Relaxed surfaces of PdGe (Pnma)

Miller indices refer to the conventional cell with roughly a = 5.8 Å, b = 3.5 Å, c = 6.3 Å. A slab's termination, or an adsorbate's site, needn't be the most stable one. Unless it was free, the lattice is the bulk crystal's, which may come from another functional.

A (011) slab with S added as an adsorbate (Ge12Pd12S), relaxed in RPBE with the first 14 atoms held:
25
Lattice="5.9113 0 0 0 7.3462 0 0 0 22.5874" pbc="T T F"
Ge 4.001 0.753 6.015
Ge 4.865 4.426 6.015
Pd 5.882 2.211 6.918
Pd 2.985 5.884 6.918
Pd 3.026 2.959 7.118
Pd 5.841 6.632 7.118
Ge 1.861 0.768 7.814
Ge 1.095 4.441 7.814
Ge 4.772 2.813 9.092
Ge 4.095 6.486 9.092
Pd 0.028 0.65 9.904
Pd 2.928 4.323 9.904
Pd 2.983 1.271 10.184
Pd 5.884 4.944 10.184
Ge 1.163 2.8 11.075
Ge 1.806 6.456 11.074
Ge 4.745 1.103 12.158
Ge 4.01 4.784 12.276
Pd 0 6.306 13.001
Pd 2.885 2.623 13.094
Pd 5.856 3.284 13.21
Pd 2.914 6.972 13.267
Ge 1.773 4.789 14.058
Ge 0.798 1.109 14.404
S 2.95 1.178 15.167

A (011) slab with S added as an adsorbate (Ge12Pd12S), relaxed in RPBE with the first 14 atoms held:
25
Lattice="5.9113 0 0 0 7.3462 0 0 0 22.5874" pbc="T T F"
Ge 4.001 0.753 6.015
Ge 4.865 4.426 6.015
Pd 5.882 2.211 6.918
Pd 2.985 5.884 6.918
Pd 3.026 2.959 7.118
Pd 5.841 6.632 7.118
Ge 1.861 0.768 7.814
Ge 1.095 4.441 7.814
Ge 4.772 2.813 9.092
Ge 4.095 6.486 9.092
Pd 0.028 0.65 9.904
Pd 2.928 4.323 9.904
Pd 2.983 1.271 10.184
Pd 5.884 4.944 10.184
Ge 1.119 2.795 11.021
Ge 1.829 6.444 11.014
Ge 4.811 1.146 12.224
Ge 4.055 4.845 12.296
Pd 2.883 2.653 12.88
Pd 0.095 6.336 13.012
Pd 5.905 3.387 13.214
Pd 2.953 7.028 13.194
Ge 1.121 1.163 14.083
Ge 1.913 4.766 14.123
S 0.111 2.327 15.61

A (011) slab with S added as an adsorbate (Ge12Pd12S), relaxed in RPBE with the first 14 atoms held:
25
Lattice="5.9113 0 0 0 7.3462 0 0 0 22.5874" pbc="T T F"
Ge 4.001 0.753 6.015
Ge 4.865 4.426 6.015
Pd 5.882 2.211 6.918
Pd 2.985 5.884 6.918
Pd 3.026 2.959 7.118
Pd 5.841 6.632 7.118
Ge 1.861 0.768 7.814
Ge 1.095 4.441 7.814
Ge 4.772 2.813 9.092
Ge 4.095 6.486 9.092
Pd 0.028 0.65 9.904
Pd 2.928 4.323 9.904
Pd 2.983 1.271 10.184
Pd 5.884 4.944 10.184
Ge 1.837 6.464 10.96
Ge 1.142 2.769 11.067
Ge 4.053 4.839 12.246
Ge 4.846 1.274 12.276
Pd 0.067 6.401 12.798
Pd 2.851 2.718 13.089
Pd 3.011 7.116 13.077
Pd 5.9 3.426 13.203
Ge 1.811 4.962 14.035
Ge 1.117 0.915 14.317
S 2.537 6.496 15.562
